Relaxed structures from a DFT study of a single Mo adatom on bare InP(110)

They can include metastable forms and reference structures, such as a clean host or a free molecule. Learned potentials proposed many of the starting structures, and made any amorphous part.

A clean slab (30 In and 30 P atoms), relaxed in r2SCAN+rVV10 with the first 24 atoms held:
60
Lattice="12.4857 0 0 0 11.7716 0 0 0 24.3" pbc="T T F"
P 2.081 1.657 2
P 6.243 1.657 2
P 10.405 1.657 2
P 2.081 7.543 2
P 6.243 7.543 2
P 10.405 7.543 2
In 0 0.414 2.65
In 4.162 0.414 2.65
In 8.324 0.414 2.65
In 0 6.3 2.65
In 4.162 6.3 2.65
In 8.324 6.3 2.65
In 2.081 2.927 4.231
In 6.243 2.927 4.231
In 10.405 2.927 4.231
In 2.081 8.813 4.231
In 6.243 8.813 4.231
In 10.405 8.813 4.231
P 0 4.406 4.311
P 4.162 4.406 4.311
P 8.324 4.406 4.311
P 0 10.292 4.311
P 4.162 10.292 4.311
P 8.324 10.292 4.311
In 0 0.01 6.389
In 4.162 0.01 6.389
In 8.324 0.01 6.389
P 2.081 1.508 6.388
P 6.243 1.508 6.388
P 10.405 1.508 6.388
In 0 5.896 6.389
In 4.162 5.896 6.389
In 8.324 5.896 6.389
P 2.081 7.394 6.388
P 6.243 7.394 6.388
P 10.405 7.394 6.388
In 2.081 2.928 8.545
In 6.243 2.928 8.545
In 10.405 2.928 8.545
P 0 4.406 8.467
P 4.162 4.406 8.467
P 8.324 4.406 8.467
In 2.081 8.813 8.545
In 6.243 8.813 8.545
In 10.405 8.813 8.545
P 0 10.292 8.467
P 4.162 10.292 8.467
P 8.324 10.292 8.467
In 0 0.416 10.127
In 4.162 0.416 10.127
In 8.324 0.416 10.127
In 0 6.301 10.127
In 4.162 6.301 10.127
In 8.324 6.301 10.127
P 2.081 1.657 10.777
P 6.243 1.657 10.777
P 10.405 1.657 10.777
P 2.081 7.543 10.777
P 6.243 7.543 10.777
P 10.405 7.543 10.777

A clean slab (30 In and 30 P atoms), relaxed in rev-vdW-DF2 with the first 24 atoms held:
60
Lattice="12.4857 0 0 0 11.7716 0 0 0 24.3" pbc="T T F"
P 2.081 1.657 2
P 6.243 1.657 2
P 10.405 1.657 2
P 2.081 7.543 2
P 6.243 7.543 2
P 10.405 7.543 2
In 0 0.414 2.65
In 4.162 0.414 2.65
In 8.324 0.414 2.65
In 0 6.3 2.65
In 4.162 6.3 2.65
In 8.324 6.3 2.65
In 2.081 2.927 4.231
In 6.243 2.927 4.231
In 10.405 2.927 4.231
In 2.081 8.813 4.231
In 6.243 8.813 4.231
In 10.405 8.813 4.231
P 0 4.406 4.311
P 4.162 4.406 4.311
P 8.324 4.406 4.311
P 0 10.292 4.311
P 4.162 10.292 4.311
P 8.324 10.292 4.311
In 0 0.004 6.42
In 4.162 0.004 6.42
In 8.324 0.004 6.42
P 2.081 1.517 6.419
P 6.243 1.517 6.419
P 10.405 1.517 6.419
In 0 5.889 6.42
In 4.162 5.889 6.42
In 8.324 5.889 6.42
P 2.081 7.403 6.419
P 6.243 7.403 6.419
P 10.405 7.403 6.419
P 0 4.408 8.522
P 4.162 4.408 8.522
P 8.324 4.408 8.522
P 0 10.294 8.522
P 4.162 10.294 8.522
P 8.324 10.294 8.522
In 2.081 2.908 8.612
In 6.243 2.908 8.612
In 10.405 2.908 8.612
In 2.081 8.794 8.612
In 6.243 8.794 8.612
In 10.405 8.794 8.612
In 0 0.403 10.231
In 4.162 0.403 10.231
In 8.324 0.403 10.231
In 0 6.288 10.231
In 4.162 6.288 10.231
In 8.324 6.288 10.231
P 2.081 1.679 10.892
P 6.243 1.679 10.892
P 10.405 1.679 10.892
P 2.081 7.565 10.892
P 6.243 7.565 10.892
P 10.405 7.565 10.892

A clean slab (30 In and 30 P atoms), relaxed in PBEsol with the first 24 atoms held:
60
Lattice="12.4857 0 0 0 11.7716 0 0 0 24.3" pbc="T T F"
P 2.081 1.657 2
P 6.243 1.657 2
P 10.405 1.657 2
P 2.081 7.543 2
P 6.243 7.543 2
P 10.405 7.543 2
In 0 0.414 2.65
In 4.162 0.414 2.65
In 8.324 0.414 2.65
In 0 6.3 2.65
In 4.162 6.3 2.65
In 8.324 6.3 2.65
In 2.081 2.927 4.231
In 6.243 2.927 4.231
In 10.405 2.927 4.231
In 2.081 8.813 4.231
In 6.243 8.813 4.231
In 10.405 8.813 4.231
P 0 4.406 4.311
P 4.162 4.406 4.311
P 8.324 4.406 4.311
P 0 10.292 4.311
P 4.162 10.292 4.311
P 8.324 10.292 4.311
In 0 0.016 6.381
In 4.162 0.016 6.381
In 8.324 0.016 6.381
P 2.081 1.51 6.381
P 6.243 1.51 6.381
P 10.405 1.51 6.381
In 0 5.902 6.381
In 4.162 5.902 6.381
In 8.324 5.902 6.381
P 2.081 7.396 6.381
P 6.243 7.396 6.381
P 10.405 7.396 6.381
In 2.081 2.93 8.531
In 6.243 2.93 8.531
In 10.405 2.93 8.531
P 0 4.405 8.452
P 4.162 4.405 8.452
P 8.324 4.405 8.452
In 2.081 8.816 8.531
In 6.243 8.816 8.531
In 10.405 8.816 8.531
P 0 10.291 8.452
P 4.162 10.291 8.452
P 8.324 10.291 8.452
In 0 0.428 10.09
In 4.162 0.428 10.09
In 8.324 0.428 10.09
In 0 6.314 10.09
In 4.162 6.314 10.09
In 8.324 6.314 10.09
P 2.081 1.662 10.758
P 6.243 1.662 10.758
P 10.405 1.662 10.758
P 2.081 7.548 10.758
P 6.243 7.548 10.758
P 10.405 7.548 10.758
